Relaxed point defects in Y12Mg45Sc (R3m)

Each is one defect in a periodic cell, named by the atoms that it adds and removes. Nearby atoms may have rearranged, and its site needn't be the most stable one. Unless it was free, the lattice is the bulk crystal's, which may come from another functional.

One interstitial H atom (HMg45ScY12, net moment 1.6 μB), relaxed in r2SCAN with the lattice free:
59
Lattice="5.0265 8.7061 0 5.0265 -8.7061 0 0 23.2163 -16.4949" pbc="T T T"
Mg 5.024 26.116 -15.352
Mg 5.024 18.421 -15.106
Mg 3.386 21.258 -15.106
Mg 6.662 21.258 -15.106
Y 5.024 12.336 -14.94
Y 3.143 15.594 -14.94
Y 6.905 15.594 -14.94
H 5.024 14.508 -14.45
Mg 2.408 18.802 -13.396
Mg 7.641 18.802 -13.396
Mg 5.024 23.334 -13.396
Mg 5.024 20.312 -12.462
Mg 5.024 17.43 -12.358
Mg 2.528 21.754 -12.358
Mg 7.521 21.754 -12.358
Mg 5.024 26.116 -12.376
Mg 5.024 14.508 -12.329
Mg 5.024 11.498 -11.429
Mg 2.417 16.013 -11.429
Mg 7.631 16.013 -11.429
Y 3.065 19.181 -9.872
Y 6.984 19.181 -9.872
Y 5.024 22.575 -9.872
Mg 3.41 13.576 -9.655
Mg 6.638 13.576 -9.655
Mg 5.024 16.372 -9.655
Mg 5.024 8.704 -9.418
Mg 5.024 11.6 -8.29
Mg 2.506 15.962 -8.29
Mg 7.543 15.962 -8.29
Sc 5.024 14.508 -7.104
Mg 5.024 6.821 -6.869
Mg 3.394 9.646 -6.869
Mg 6.655 9.646 -6.869
Y 1.932 12.723 -6.67
Y 8.116 12.723 -6.67
Y 5.024 18.079 -6.67
Mg 2.377 7.176 -5.144
Mg 7.671 7.176 -5.144
Mg 5.024 11.761 -5.144
Mg 5.024 8.704 -4.227
Mg 5.024 -2.904 -4.056
Mg 5.024 2.9 -4.089
Mg 5.024 5.81 -4.138
Mg 2.518 10.151 -4.138
Mg 7.531 10.151 -4.138
Mg 5.024 -0.114 -3.149
Mg 2.414 4.407 -3.149
Mg 7.634 4.407 -3.149
Y 3.067 7.574 -1.634
Y 6.982 7.574 -1.634
Y 5.024 10.965 -1.634
Mg 3.4 1.962 -1.411
Mg 6.649 1.962 -1.411
Mg 5.024 4.776 -1.411
Mg 5.024 -2.904 -1.141
Mg 5.024 -0.002 -0.014
Mg 2.511 4.351 -0.014
Mg 7.538 4.351 -0.014
